Relaxed point defects in LiSi2AlN4 (I-4)

Each is one defect in a periodic cell, named by the atoms that it adds and removes. Nearby atoms may have rearranged, and its site needn't be the most stable one. Unless it was free, the lattice is the bulk crystal's, which may come from another functional.

One N vacancy (Al12Li12N47Si24, charge +3), loosely relaxed in r2SCAN:
95
Lattice="-6.4937 -6.4937 -4.1004 6.4937 -6.4937 -4.1004 4.3291 -4.3291 8.2008" pbc="T T T"
Al -0.309 -10.566 -5.877
N 1.009 -13.904 -5.198
N -3.296 -9.561 -5.168
N 1.028 -9.563 -5.139
Si -0.007 -12.979 -4.082
Li 2.155 -10.828 -4.086
Si 4.313 -8.679 -4.114
Si 0.003 -8.607 -4.067
N -0.887 -9.716 -3.072
N 5.231 -7.641 -3.052
N 3.418 -14.024 -3.048
N 0.919 -11.964 -3.05
N 3.413 -9.701 -3.045
N -3.379 -7.656 -3.035
N 0.923 -7.609 -3.025
N -0.908 -5.37 -3.033
N 3.427 -5.358 -3.041
Si 0.02 -10.835 -2.051
Al 2.173 -8.66 -2.051
Al 6.458 -8.702 -2.083
Si 4.314 -6.51 -2.082
Al 2.164 -4.329 -2.06
Al 2.163 -12.989 -2.044
Si 4.316 -10.82 -2.048
Al -2.086 -8.72 -2.038
Si 0.018 -6.482 -2.043
Al -2.136 -4.368 -2.039
Si -4.09 -6.816 -1.777
N -1.125 -11.73 -1.074
N 3.194 -11.74 -1.074
N 1.136 -9.912 -1.079
N 5.46 -9.927 -1.068
N -1.12 -7.408 -1.062
N 3.211 -7.402 -1.074
N 1.139 -5.576 -1.06
N 5.48 -5.599 -1.099
N -1.143 -3.082 -1.082
N 3.224 -16.05 -1.041
N -3.196 -5.602 -1.039
Li 4.318 -12.971 -0.004
Si -2.154 -10.83 -0.002
Si 2.165 -10.82 -0.018
Si 6.49 -10.828 0.001
Li 0.022 -8.667 -0.005
Li 4.344 -8.658 -0.019
Si -2.114 -6.512 0.038
Si 2.182 -6.489 -0.015
Li 0.011 -4.315 -0.023
Li 4.267 -4.341 0.045
Si 2.154 -2.19 -0.004
N 3.095 -9.796 1.038
N 3.029 -14.063 1.053
N 5.579 -11.871 1.057
N 1.234 -11.828 1.054
N -1.252 -9.781 1.056
N 7.397 -9.798 1.069
N 1.267 -7.527 1.052
N 5.586 -7.528 1.053
N 3.076 -5.47 1.073
N -1.247 -5.438 1.051
N 1.26 -3.201 1.073
Si 2.119 -12.929 2.05
Al -0.022 -10.828 2.019
Al 4.336 -10.816 2.041
Si -2.174 -8.673 2.024
Si 2.225 -8.65 1.989
Al 0.039 -6.417 1.973
Si 6.453 -12.973 2.064
Al 8.651 -10.825 2.052
Si 6.489 -8.66 2.051
Al 4.335 -6.497 2.054
Si 2.178 -4.335 2.053
N 3.295 -12.071 3.036
N 7.616 -12.099 3.012
N 1.056 -9.581 3
N 5.36 -9.566 3.032
N 3.289 -7.753 3.041
N 7.628 -7.753 3.024
N -1.042 -7.704 2.993
N 1.045 -5.245 3.045
N 3.308 -3.417 3.033
Si 0.212 -8.407 3.827
Li 10.716 -10.919 4.028
Li 2.183 -10.813 4.104
Li 6.496 -10.815 4.092
Si 4.336 -8.662 4.103
Si 8.646 -8.65 4.097
Li 2.204 -6.467 4.112
Li 6.492 -6.498 4.09
Li 2.169 -2.243 4.156
N 0.817 -7.739 5.217
N 5.24 -7.621 5.166
N 3.427 -5.353 5.177
Si 4.33 -6.498 6.146
N 5.466 -5.568 7.16

One N vacancy (Al12Li12N47Si24, charge +1), loosely relaxed in r2SCAN:
95
Lattice="-6.4937 -6.4937 -4.1004 6.4937 -6.4937 -4.1004 4.3291 -4.3291 8.2008" pbc="T T T"
Al -0.071 -10.739 -6.105
N 1.035 -13.872 -5.207
N -3.297 -9.565 -5.17
N 1.037 -9.574 -5.169
Si 0.01 -12.975 -4.106
Li 2.17 -10.82 -4.095
Si -0.001 -8.652 -4.092
Si 4.329 -8.664 -4.105
N -3.403 -7.631 -3.052
N 3.419 -14.026 -3.033
N 0.917 -11.952 -3.042
N -0.905 -9.698 -3.044
N 3.425 -9.693 -3.038
N 0.917 -7.627 -3.038
N 5.241 -7.625 -3.043
N -0.9 -5.364 -3.039
N 3.418 -5.359 -3.037
Al 2.171 -8.661 -2.051
Al 6.489 -8.669 -2.066
Si 0.006 -6.495 -2.052
Si 4.323 -6.497 -2.065
Al 2.168 -12.985 -2.046
Si 0.005 -10.825 -2.05
Si 4.33 -10.825 -2.048
Al -2.149 -8.673 -2.048
Si -4.261 -6.527 -2.033
Al -2.14 -4.334 -2.05
Al 2.161 -4.332 -2.05
N -1.128 -11.734 -1.069
N 3.197 -11.729 -1.064
N 1.134 -9.913 -1.069
N 5.465 -9.914 -1.068
N -1.133 -7.404 -1.072
N 3.205 -7.401 -1.068
N -3.189 -5.575 -1.066
N 1.134 -5.59 -1.065
N 5.484 -5.579 -1.1
N -1.128 -3.075 -1.067
N 3.208 -16.069 -1.046
Li 4.325 -12.978 -0.002
Si 2.164 -10.818 -0.001
Si 6.498 -10.822 -0.004
Li -4.323 -8.663 -0.011
Li 0.002 -8.661 -0.003
Li 4.331 -8.659 -0.002
Si -2.153 -6.507 0.009
Si 2.165 -6.499 0.001
Li 0.004 -4.338 0.002
Li 4.32 -4.329 0
Si 2.163 -2.174 -0.005
Li -0.015 -0.023 -0.004
N 5.595 -7.52 1.047
N 3.058 -14.101 1.052
N 1.25 -11.852 1.06
N 5.59 -11.857 1.064
N -1.256 -9.791 1.062
N 3.07 -9.79 1.071
N 7.409 -9.786 1.058
N 1.253 -7.532 1.07
N -1.254 -5.471 1.073
N 3.077 -5.466 1.061
N 1.26 -3.2 1.064
Si 6.493 -12.981 2.049
Al -0.003 -10.827 2.038
Al 4.333 -10.818 2.046
Al 8.66 -10.824 2.046
Si -2.169 -8.671 2.048
Si 6.497 -8.655 2.042
Al 4.332 -6.495 2.046
Si 2.168 -4.336 2.048
Si 2.153 -12.97 2.051
Si 2.168 -8.656 2.053
Al 0.008 -6.5 2.059
N 3.305 -12.082 3.03
N 7.628 -12.084 3.027
N 1.03 -9.588 3.044
N 5.367 -9.561 3.027
N 3.298 -7.75 3.038
N 7.629 -7.749 3.028
N 1.037 -5.244 3.038
N 3.3 -3.423 3.029
N -1.044 -7.77 3.056
Li 2.183 -10.825 4.094
Li 6.494 -10.821 4.093
Si 0.015 -8.669 4.102
Si 4.338 -8.656 4.098
Si 8.649 -8.658 4.096
Li 2.165 -6.501 4.103
Li 6.494 -6.497 4.095
Si 4.331 -4.333 4.096
N 0.89 -7.661 5.19
N 5.242 -7.621 5.169
N 3.422 -5.362 5.167
Si 4.331 -6.492 6.15
N 5.461 -5.571 7.149

One N vacancy (Al12Li12N47Si24, charge -1), loosely relaxed in r2SCAN:
95
Lattice="-6.4937 -6.4937 -4.1004 6.4937 -6.4937 -4.1004 4.3291 -4.3291 8.2008" pbc="T T T"
Li 0.011 -12.944 -8.142
Al 0.008 -10.69 -6.31
N 1.079 -13.834 -5.263
N -3.309 -9.583 -5.182
N 1.021 -9.55 -5.14
Si 0.043 -12.947 -4.176
Li -2.141 -10.818 -4.132
Li 2.172 -10.825 -4.12
Si -0.019 -8.659 -4.095
Si 4.329 -8.658 -4.104
Li -2.191 -6.484 -4.095
N 0.925 -11.949 -3.051
N 3.408 -5.356 -3.056
N 3.412 -14.028 -3.038
N -0.896 -9.713 -3.029
N 3.424 -9.686 -3.032
N -3.305 -7.753 -3.039
N 0.899 -7.621 -3.035
N 5.242 -7.619 -3.047
N -0.901 -5.365 -3.033
Si -4.151 -6.469 -2.177
Al 2.172 -12.98 -2.061
Si 0.013 -10.836 -2.055
Al 2.164 -8.653 -2.058
Al 6.514 -8.64 -2.063
Si 4.341 -6.471 -2.073
Al -2.175 -4.343 -2.05
Al 2.161 -4.336 -2.056
Si 4.337 -10.82 -2.045
Al -2.121 -8.713 -2.009
Si -0.003 -6.497 -2.041
N 3.187 -16.056 -1.062
N -1.128 -11.749 -1.072
N 3.191 -11.715 -1.06
N 1.132 -9.909 -1.069
N 5.472 -9.903 -1.066
N 3.208 -7.386 -1.079
N 1.133 -5.587 -1.062
N 5.506 -5.536 -1.148
N -1.126 -3.081 -1.054
N -1.11 -7.418 -1.041
N -3.14 -5.585 -1.018
Li 4.338 -13.01 -0.019
Si 2.151 -10.811 0.012
Si 6.495 -10.827 -0.002
Li 0.008 -8.669 0.032
Li 4.319 -8.654 -0.003
Li -4.321 -8.633 -0.041
Si -2.14 -6.504 0.031
Si 2.169 -6.497 0.003
Li -0.001 -4.341 0.016
Si 2.195 -2.195 0.019
N 2.978 -14.039 1.019
N 7.407 -9.783 1.049
N 5.604 -7.501 1.003
N 1.216 -11.825 1.071
N 5.578 -11.849 1.07
N -1.271 -9.809 1.064
N 3.049 -9.783 1.088
N 1.265 -7.524 1.069
N -1.238 -5.466 1.097
N 3.084 -5.46 1.057
N 1.26 -3.215 1.076
Si 2.122 -12.958 2.048
Al 4.315 -10.819 2.05
Si 6.49 -8.64 2.012
Al 4.335 -6.505 2.029
Si 6.478 -12.995 2.061
Al -0.014 -10.798 2.081
Al 8.658 -10.819 2.05
Si -2.159 -8.652 2.052
Si 2.109 -8.668 2.1
Al 0.003 -6.531 2.08
Si 2.168 -4.346 2.061
N 3.282 -12.075 3.033
N 7.625 -12.073 3.034
N 5.358 -9.544 3.013
N -1.032 -7.77 2.998
N 3.289 -7.747 3.04
N 7.608 -7.737 3.004
N 1.038 -5.255 3.05
N 0.964 -9.562 3.081
N 3.3 -3.453 3.055
Li 6.483 -10.817 4.085
Si 4.325 -8.652 4.102
Si 8.633 -8.635 4.081
Li 2.132 -6.537 4.135
Li 6.492 -6.493 4.104
Si 4.332 -4.359 4.112
Si -0.206 -8.775 4.336
N 0.873 -7.666 5.233
N 5.238 -7.621 5.175
N 3.421 -5.381 5.185
Si 4.335 -6.495 6.179
N 5.467 -5.579 7.184

One N vacancy (Al12Li12N47Si24, atomic moments summing to 0.5 μB), loosely relaxed in r2SCAN:
95
Lattice="-6.4937 -6.4937 -4.1004 6.4937 -6.4937 -4.1004 4.3291 -4.3291 8.2008" pbc="T T T"
Li 0.005 -12.98 -8.178
Al 0.002 -10.723 -6.244
N 1.059 -13.879 -5.215
N -3.299 -9.58 -5.178
N 1.033 -9.565 -5.16
Si 0.03 -12.964 -4.141
Li -2.145 -10.828 -4.127
Li 2.173 -10.825 -4.112
Si -0.008 -8.664 -4.098
Si 4.333 -8.663 -4.107
Li -2.17 -6.495 -4.099
N 3.413 -14.022 -3.042
N 0.924 -11.952 -3.047
N -0.897 -9.712 -3.037
N 3.425 -9.689 -3.038
N -3.347 -7.704 -3.042
N 0.909 -7.629 -3.041
N 5.248 -7.626 -3.048
N -0.9 -5.367 -3.037
N 3.417 -5.359 -3.049
Al 2.17 -12.981 -2.054
Si 0.012 -10.834 -2.052
Al 2.169 -8.657 -2.056
Al 6.502 -8.662 -2.062
Si -4.216 -6.53 -2.085
Si 4.34 -6.485 -2.075
Al -2.16 -4.338 -2.055
Al 2.164 -4.337 -2.054
Si 4.33 -10.82 -2.047
Al -2.129 -8.7 -2.03
Si 0.003 -6.501 -2.05
N 3.203 -16.057 -1.054
N -1.125 -11.745 -1.069
N 3.192 -11.719 -1.06
N 1.133 -9.91 -1.069
N 5.466 -9.91 -1.065
N -1.12 -7.414 -1.057
N 3.213 -7.393 -1.076
N -3.165 -5.585 -1.051
N 1.136 -5.594 -1.066
N 5.519 -5.559 -1.147
N -1.127 -3.081 -1.065
Li 4.328 -12.982 -0.013
Si 2.154 -10.814 0.009
Si 6.497 -10.824 -0.001
Li -4.319 -8.659 -0.018
Li 0.007 -8.665 0.013
Li 4.32 -8.659 0.003
Si -2.145 -6.502 0.014
Si 2.171 -6.502 0.001
Li 0.003 -4.34 0.003
Si 2.183 -2.192 0.006
N 3.022 -14.068 1.032
N 5.596 -7.509 1.024
N 5.585 -11.852 1.069
N 1.232 -11.837 1.072
N -1.263 -9.797 1.065
N 3.049 -9.787 1.092
N 7.41 -9.787 1.057
N 1.259 -7.528 1.072
N -1.249 -5.461 1.078
N 3.085 -5.465 1.057
N 1.261 -3.212 1.069
Si 2.141 -12.969 2.048
Si -2.166 -8.652 2.043
Si 6.493 -8.647 2.026
Al 4.334 -6.502 2.04
Si 6.489 -12.984 2.059
Al -0.011 -10.812 2.066
Al 4.322 -10.82 2.052
Al 8.664 -10.82 2.051
Si 2.13 -8.66 2.09
Al 0.006 -6.503 2.059
Si 2.173 -4.342 2.054
N 3.294 -12.082 3.033
N 7.631 -12.076 3.032
N 5.363 -9.552 3.02
N -1.045 -7.742 3.005
N 3.291 -7.748 3.045
N 7.618 -7.743 3.015
N 1.04 -5.247 3.044
N 3.304 -3.441 3.044
N 0.976 -9.567 3.085
Li 6.489 -10.819 4.088
Si 4.332 -8.655 4.101
Si 8.642 -8.643 4.088
Li 2.148 -6.515 4.122
Li 6.495 -6.496 4.102
Si 4.337 -4.347 4.105
Si -0.128 -8.687 4.203
N 0.876 -7.66 5.208
N 5.241 -7.624 5.173
N 3.425 -5.371 5.177
Si 4.336 -6.495 6.165
N 5.467 -5.58 7.169

One N vacancy (Al12Li12N47Si24, charge +2, atomic moments summing to 0.4 μB), loosely relaxed in r2SCAN:
95
Lattice="-6.4937 -6.4937 -4.1004 6.4937 -6.4937 -4.1004 4.3291 -4.3291 8.2008" pbc="T T T"
Al -0.18 -10.658 -6.008
N 1.021 -13.891 -5.198
N -3.296 -9.564 -5.17
N 1.033 -9.569 -5.154
Si 0 -12.975 -4.091
Li 2.164 -10.822 -4.089
Si 4.323 -8.67 -4.109
Si -0.002 -8.633 -4.078
Li 6.442 -6.543 -4.128
N -0.898 -9.705 -3.052
N 3.416 -14.025 -3.039
N 0.919 -11.956 -3.046
N 3.421 -9.695 -3.04
N -3.389 -7.649 -3.046
N 0.919 -7.619 -3.032
N 5.237 -7.631 -3.046
N -0.904 -5.367 -3.036
N 3.422 -5.358 -3.04
Si 0.011 -10.829 -2.05
Al 6.472 -8.689 -2.076
Si 4.316 -6.503 -2.074
Al 2.162 -4.33 -2.056
Al 2.165 -12.986 -2.044
Si 4.323 -10.822 -2.047
Al -2.119 -8.696 -2.037
Al 2.17 -8.661 -2.05
Si 0.011 -6.491 -2.047
Al -2.135 -4.349 -2.044
Si -4.176 -6.67 -1.909
N -1.126 -11.734 -1.072
N 3.195 -11.733 -1.068
N 1.135 -9.913 -1.073
N 5.463 -9.92 -1.067
N -1.126 -7.406 -1.064
N 3.207 -7.401 -1.072
N -3.189 -5.586 -1.051
N 1.137 -5.584 -1.065
N 5.482 -5.589 -1.1
N -1.133 -3.078 -1.073
N 3.214 -16.059 -1.044
Li 4.321 -12.97 -0.005
Si 2.165 -10.818 -0.007
Si 6.495 -10.825 -0.001
Li 0.013 -8.664 -0.003
Li 4.335 -8.659 -0.01
Si -2.134 -6.512 0.026
Si 2.173 -6.494 -0.007
Li 0.008 -4.33 -0.009
Li 4.299 -4.332 0.019
Si 2.157 -2.185 -0.008
N 3.043 -14.081 1.048
N 5.588 -7.524 1.048
N 5.585 -11.862 1.062
N 1.243 -11.843 1.056
N -1.257 -9.787 1.06
N 3.081 -9.791 1.057
N 7.404 -9.791 1.063
N 1.259 -7.529 1.061
N -1.249 -5.457 1.065
N 3.079 -5.466 1.062
N 1.261 -3.201 1.068
Al -0.012 -10.83 2.025
Al 4.332 -10.817 2.046
Al 8.657 -10.825 2.049
Si -2.175 -8.671 2.034
Si 6.492 -8.657 2.045
Si 2.194 -8.649 2.024
Al 0.025 -6.463 2.022
Al 4.333 -6.495 2.049
Si 2.174 -4.336 2.049
Si 2.138 -12.95 2.051
Si 6.473 -12.973 2.061
N 3.299 -12.077 3.035
N 7.623 -12.09 3.022
N 1.043 -9.587 3.018
N 5.364 -9.564 3.029
N 7.626 -7.751 3.024
N -1.046 -7.734 3.022
N 3.296 -7.749 3.039
N 1.042 -5.242 3.042
N 3.303 -3.422 3.032
Si 0.097 -8.552 3.969
Li 2.184 -10.819 4.097
Li 6.493 -10.817 4.093
Si 4.336 -8.659 4.099
Si 8.645 -8.653 4.094
Li 2.184 -6.485 4.102
Li 6.492 -6.498 4.092
Si 4.336 -4.337 4.096
Li 2.173 -2.206 4.121
N 0.86 -7.69 5.204
N 5.24 -7.622 5.166
N 3.424 -5.359 5.17
Si 4.331 -6.495 6.148
N 5.463 -5.569 7.153

One N vacancy (Al12Li12N47Si24, charge +3), relaxed in HSE06:
95
Lattice="-6.4937 -6.4937 -4.1004 6.4937 -6.4937 -4.1004 4.3291 -4.3291 8.2008" pbc="T T T"
Al -0.32 -10.562 -5.864
N 1.005 -13.901 -5.197
N -3.293 -9.558 -5.168
N 1.026 -9.56 -5.139
Li 2.154 -10.828 -4.084
Si 4.313 -8.68 -4.114
Si 0.005 -8.603 -4.067
N 3.42 -14.025 -3.051
N -0.882 -9.715 -3.075
N 5.228 -7.641 -3.051
N 0.917 -11.963 -3.049
N 3.416 -9.701 -3.045
N -3.382 -7.658 -3.032
N 0.923 -7.606 -3.023
N -0.903 -5.37 -3.034
N 3.43 -5.357 -3.041
Si 0.019 -10.836 -2.052
Al 2.173 -8.66 -2.05
Al 6.458 -8.704 -2.083
Si 4.312 -6.511 -2.08
Al 2.165 -4.328 -2.06
Al 2.162 -12.989 -2.045
Si 4.316 -10.82 -2.048
Al -2.082 -8.723 -2.037
Si 0.019 -6.481 -2.042
Al -2.134 -4.369 -2.04
Si -4.083 -6.83 -1.764
N -1.126 -11.727 -1.074
N 3.195 -11.739 -1.075
N 1.134 -9.913 -1.08
N 5.46 -9.93 -1.069
N -1.119 -7.405 -1.063
N 3.21 -7.401 -1.073
N 1.141 -5.577 -1.059
N 5.479 -5.603 -1.099
N -1.143 -3.079 -1.083
N 3.226 -16.046 -1.042
N -3.196 -5.606 -1.039
Li 4.318 -12.97 -0.004
Si -2.156 -10.83 -0.003
Si 2.165 -10.82 -0.022
Si 6.49 -10.829 0.001
Li 0.023 -8.666 -0.005
Li 4.344 -8.66 -0.019
Si -2.112 -6.511 0.037
Si 2.183 -6.489 -0.014
Si 6.487 -6.486 0.02
Li 0.012 -4.314 -0.024
Li 4.264 -4.34 0.05
Si 2.155 -2.19 -0.003
Li 8.66 -8.742 0.061
N 3.092 -9.799 1.036
N 3.025 -14.065 1.055
N 5.581 -11.872 1.056
N 1.236 -11.825 1.052
N -1.256 -9.781 1.055
N 7.393 -9.8 1.071
N 1.271 -7.528 1.053
N 5.586 -7.528 1.053
N 3.074 -5.469 1.074
N -1.249 -5.436 1.05
N 1.263 -3.202 1.073
Si 2.118 -12.926 2.047
Al -0.022 -10.826 2.017
Al 4.336 -10.817 2.041
Si -2.173 -8.671 2.022
Si 2.226 -8.653 1.988
Si 6.488 -8.66 2.05
Al 0.038 -6.415 1.968
Si 6.452 -12.973 2.065
Al 8.65 -10.825 2.052
Al 4.335 -6.496 2.055
Si 2.176 -4.335 2.055
N 3.293 -12.075 3.036
N 7.616 -12.102 3.014
N 1.057 -9.578 2.998
N 5.359 -9.564 3.031
N 3.288 -7.756 3.039
N 7.627 -7.754 3.023
N -1.039 -7.708 2.993
N 1.044 -5.244 3.045
N 3.306 -3.417 3.033
Si 0.225 -8.393 3.819
Li 2.185 -10.813 4.105
Li 6.496 -10.813 4.092
Si 4.337 -8.66 4.102
Si 8.645 -8.649 4.095
Li 2.211 -6.462 4.109
Li 6.492 -6.497 4.089
N 0.813 -7.74 5.221
N 5.239 -7.621 5.166
N 3.431 -5.353 5.178
Si 4.332 -6.499 6.147
N 5.467 -5.569 7.16
Li 4.209 -4.437 8.115

One N vacancy (Al12Li12N47Si24, charge +2, atomic moments summing to 0.4 μB), loosely relaxed in HSE06:
95
Lattice="-6.4937 -6.4937 -4.1004 6.4937 -6.4937 -4.1004 4.3291 -4.3291 8.2008" pbc="T T T"
Al -0.183 -10.66 -6.002
N 1.019 -13.888 -5.199
N -3.294 -9.563 -5.169
N 1.034 -9.567 -5.157
Si -0.001 -12.977 -4.09
Li 2.164 -10.823 -4.089
Si 4.323 -8.669 -4.107
Si 0 -8.63 -4.085
Li 6.437 -6.547 -4.133
N -0.889 -9.706 -3.057
N 3.419 -14.023 -3.042
N 0.915 -11.956 -3.047
N 3.423 -9.696 -3.042
N -3.391 -7.648 -3.041
N 0.916 -7.619 -3.034
N 5.237 -7.631 -3.046
N -0.902 -5.367 -3.039
N 3.428 -5.359 -3.038
Al 2.172 -8.66 -2.052
Al 6.471 -8.691 -2.073
Si 4.315 -6.507 -2.071
Al 2.163 -4.331 -2.056
Al 2.164 -12.985 -2.045
Si 0.01 -10.832 -2.049
Si 4.324 -10.822 -2.048
Al -2.114 -8.701 -2.04
Si 0.013 -6.488 -2.049
Al -2.132 -4.348 -2.044
Si -4.179 -6.672 -1.906
N -1.128 -11.729 -1.067
N 3.198 -11.733 -1.07
N 1.132 -9.912 -1.075
N 5.461 -9.924 -1.067
N -1.127 -7.402 -1.07
N 3.205 -7.401 -1.068
N -3.189 -5.591 -1.053
N 1.136 -5.585 -1.063
N 5.481 -5.593 -1.1
N -1.134 -3.073 -1.072
N 3.217 -16.054 -1.043
Li 4.322 -12.974 -0.007
Si 2.163 -10.819 -0.015
Si 6.498 -10.824 -0.002
Li 0.012 -8.661 -0.004
Li 4.336 -8.661 -0.009
Si -2.13 -6.509 0.025
Si 2.173 -6.492 -0.006
Li 0.009 -4.326 -0.009
Li 4.298 -4.334 0.023
Si 2.161 -2.185 -0.007
N 3.041 -14.085 1.051
N 5.588 -11.865 1.057
N 1.246 -11.836 1.058
N -1.259 -9.787 1.059
N 3.08 -9.799 1.052
N 7.401 -9.791 1.065
N 1.264 -7.53 1.063
N 5.59 -7.524 1.051
N -1.253 -5.452 1.062
N 3.074 -5.467 1.068
N 1.265 -3.199 1.07
Si 2.135 -12.952 2.047
Al -0.014 -10.827 2.028
Al 4.337 -10.818 2.044
Al 8.657 -10.822 2.05
Si -2.174 -8.67 2.032
Si 2.198 -8.656 2.018
Si 6.493 -8.658 2.046
Al 0.021 -6.459 2.014
Si 6.475 -12.972 2.057
Al 4.333 -6.495 2.054
Si 2.172 -4.336 2.054
N 3.296 -12.08 3.029
N 7.623 -12.092 3.022
N 1.042 -9.577 3.02
N 5.362 -9.56 3.03
N 3.292 -7.755 3.038
N -1.041 -7.74 3.021
N 7.625 -7.75 3.025
N 1.04 -5.246 3.041
N 3.301 -3.419 3.032
Si 0.09 -8.557 3.977
Li 2.183 -10.819 4.095
Li 6.495 -10.816 4.094
Si 4.339 -8.656 4.102
Si 8.643 -8.653 4.092
Li 2.185 -6.485 4.104
Li 6.493 -6.495 4.095
Si 4.33 -4.334 4.097
Li 2.171 -2.206 4.124
N 0.858 -7.693 5.204
N 5.24 -7.62 5.17
N 3.426 -5.359 5.173
Si 4.332 -6.493 6.15
N 5.464 -5.571 7.157

One N vacancy (Al12Li12N47Si24, charge +1), loosely relaxed in HSE06:
95
Lattice="-6.4937 -6.4937 -4.1004 6.4937 -6.4937 -4.1004 4.3291 -4.3291 8.2008" pbc="T T T"
Al -0.07 -10.741 -6.1
N 1.035 -13.864 -5.212
N -3.294 -9.566 -5.17
N 1.04 -9.574 -5.171
Si 0.01 -12.976 -4.106
Li 2.173 -10.82 -4.094
Si 0.001 -8.652 -4.098
Si 4.33 -8.662 -4.106
Li 6.472 -6.518 -4.11
N 3.424 -14.023 -3.036
N 0.917 -11.953 -3.044
N -0.898 -9.699 -3.047
N 3.429 -9.691 -3.038
N -3.411 -7.628 -3.046
N 0.912 -7.629 -3.039
N 5.24 -7.624 -3.042
N -0.9 -5.365 -3.038
N 3.422 -5.36 -3.037
Si 0.007 -10.827 -2.052
Al -2.147 -8.674 -2.052
Al 2.17 -8.66 -2.051
Al 6.489 -8.67 -2.064
Si 0.007 -6.495 -2.053
Si 4.32 -6.5 -2.064
Al 2.161 -4.332 -2.05
Al 2.169 -12.984 -2.045
Si 4.331 -10.823 -2.049
Si -4.271 -6.514 -2.042
Al -2.141 -4.332 -2.048
N -1.128 -11.731 -1.07
N 3.202 -11.728 -1.064
N 1.132 -9.914 -1.07
N 5.467 -9.918 -1.067
N -1.135 -7.4 -1.072
N 3.203 -7.4 -1.065
N -3.192 -5.579 -1.07
N 1.133 -5.592 -1.064
N 5.484 -5.584 -1.102
N -1.125 -3.07 -1.067
N 3.209 -16.062 -1.046
Li 4.328 -12.981 -0.003
Si 2.164 -10.82 -0.005
Si 6.502 -10.822 -0.002
Li -4.324 -8.66 -0.01
Li 0.002 -8.659 -0.003
Li 4.332 -8.661 -0.002
Si -2.152 -6.5 0.009
Si 2.163 -6.499 0.002
Li 0.006 -4.335 0.003
Li 4.32 -4.332 0.003
Si 2.166 -2.173 -0.006
N 5.596 -7.52 1.046
N 3.06 -14.106 1.055
N 5.594 -11.859 1.061
N 1.253 -11.849 1.061
N -1.26 -9.789 1.063
N 3.071 -9.796 1.067
N 7.409 -9.785 1.059
N 1.256 -7.534 1.073
N -1.254 -5.468 1.073
N 3.074 -5.468 1.063
N 1.266 -3.197 1.066
Si 2.152 -12.973 2.048
Si 6.494 -12.981 2.049
Al -0.003 -10.825 2.039
Al 4.336 -10.821 2.047
Al 8.66 -10.823 2.047
Si -2.167 -8.666 2.049
Si 2.17 -8.664 2.05
Si 6.497 -8.654 2.04
Al 4.332 -6.497 2.049
Si 2.169 -4.336 2.05
Al 0.005 -6.499 2.058
N 3.301 -12.085 3.028
N 7.627 -12.086 3.028
N 1.027 -9.579 3.048
N 5.366 -9.558 3.027
N 3.294 -7.755 3.037
N 7.627 -7.751 3.026
N 1.038 -5.244 3.038
N 3.299 -3.422 3.03
N -1.037 -7.778 3.062
Li 2.18 -10.825 4.094
Li 6.493 -10.82 4.094
Si 0.001 -8.686 4.116
Si 4.336 -8.657 4.099
Si 8.647 -8.656 4.095
Li 2.165 -6.501 4.105
Li 6.495 -6.496 4.096
Si 4.332 -4.333 4.095
N 0.882 -7.666 5.186
N 5.239 -7.622 5.168
N 3.425 -5.36 5.166
Si 4.333 -6.49 6.15
N 5.461 -5.572 7.151

One N vacancy (Al12Li12N47Si24, atomic moments summing to 0.4 μB), relaxed in HSE06:
95
Lattice="-6.4937 -6.4937 -4.1004 6.4937 -6.4937 -4.1004 4.3291 -4.3291 8.2008" pbc="T T T"
Li 0.002 -12.983 -8.18
Al 0.01 -10.729 -6.252
N 1.061 -13.882 -5.209
N -3.299 -9.578 -5.178
N 1.032 -9.564 -5.164
Si 0.031 -12.966 -4.14
Li -2.141 -10.829 -4.128
Li 2.172 -10.825 -4.113
Si -0.007 -8.664 -4.101
Si 4.333 -8.663 -4.107
Li -2.174 -6.493 -4.098
N 3.416 -14.021 -3.043
N 0.921 -11.953 -3.047
N -0.893 -9.711 -3.039
N 3.428 -9.689 -3.038
N -3.354 -7.702 -3.036
N 0.906 -7.629 -3.042
N 5.247 -7.628 -3.047
N -0.898 -5.368 -3.038
N 3.424 -5.36 -3.049
Al 2.171 -12.981 -2.054
Si 0.012 -10.834 -2.053
Al 2.169 -8.656 -2.056
Al 6.503 -8.664 -2.059
Si -4.228 -6.528 -2.084
Si 0.004 -6.5 -2.05
Si 4.343 -6.486 -2.073
Al -2.162 -4.339 -2.058
Al 2.165 -4.339 -2.055
Si 4.332 -10.821 -2.048
Al -2.129 -8.699 -2.03
N 3.205 -16.053 -1.054
N -1.124 -11.741 -1.068
N 3.193 -11.716 -1.06
N 1.133 -9.912 -1.069
N 5.465 -9.914 -1.064
N -1.118 -7.411 -1.057
N 3.215 -7.391 -1.076
N -3.168 -5.591 -1.054
N 1.137 -5.597 -1.066
N 5.524 -5.562 -1.149
N -1.129 -3.079 -1.066
Li 0.002 -12.988 0.003
Li 4.328 -12.982 -0.014
Si 2.154 -10.813 0.009
Si 6.498 -10.825 -0.001
Li -4.318 -8.661 -0.014
Li 0.007 -8.664 0.014
Li 4.321 -8.659 0.005
Si -2.146 -6.502 0.013
Si 2.173 -6.501 0
Li 0.004 -4.339 0.001
Si 2.184 -2.191 0.007
N 3.022 -14.07 1.035
N 5.599 -7.509 1.026
N 5.587 -11.851 1.068
N 1.235 -11.835 1.073
N -1.265 -9.798 1.066
N 3.045 -9.786 1.094
N 7.406 -9.788 1.059
N 1.264 -7.528 1.071
N -1.251 -5.46 1.074
N 3.084 -5.465 1.057
N 1.265 -3.213 1.069
Si 2.141 -12.968 2.048
Si -2.165 -8.651 2.042
Si 6.493 -8.647 2.027
Al 4.334 -6.502 2.042
Si 6.489 -12.984 2.057
Al -0.012 -10.81 2.07
Al 4.322 -10.819 2.053
Al 8.664 -10.819 2.052
Si 2.126 -8.661 2.093
Al 0.007 -6.5 2.054
Si 2.174 -4.343 2.054
N 3.292 -12.084 3.033
N 7.63 -12.08 3.032
N 5.362 -9.549 3.021
N 3.289 -7.751 3.045
N -1.043 -7.739 3.002
N 7.619 -7.745 3.016
N 1.039 -5.244 3.042
N 3.303 -3.443 3.043
N 0.967 -9.558 3.092
Li 6.491 -10.819 4.089
Si 4.331 -8.654 4.102
Si 8.644 -8.643 4.087
Li 2.149 -6.515 4.121
Si 4.335 -4.347 4.105
Si -0.141 -8.682 4.204
N 0.873 -7.661 5.204
N 5.24 -7.625 5.173
N 3.429 -5.371 5.179
Si 4.336 -6.497 6.165
N 5.466 -5.583 7.169
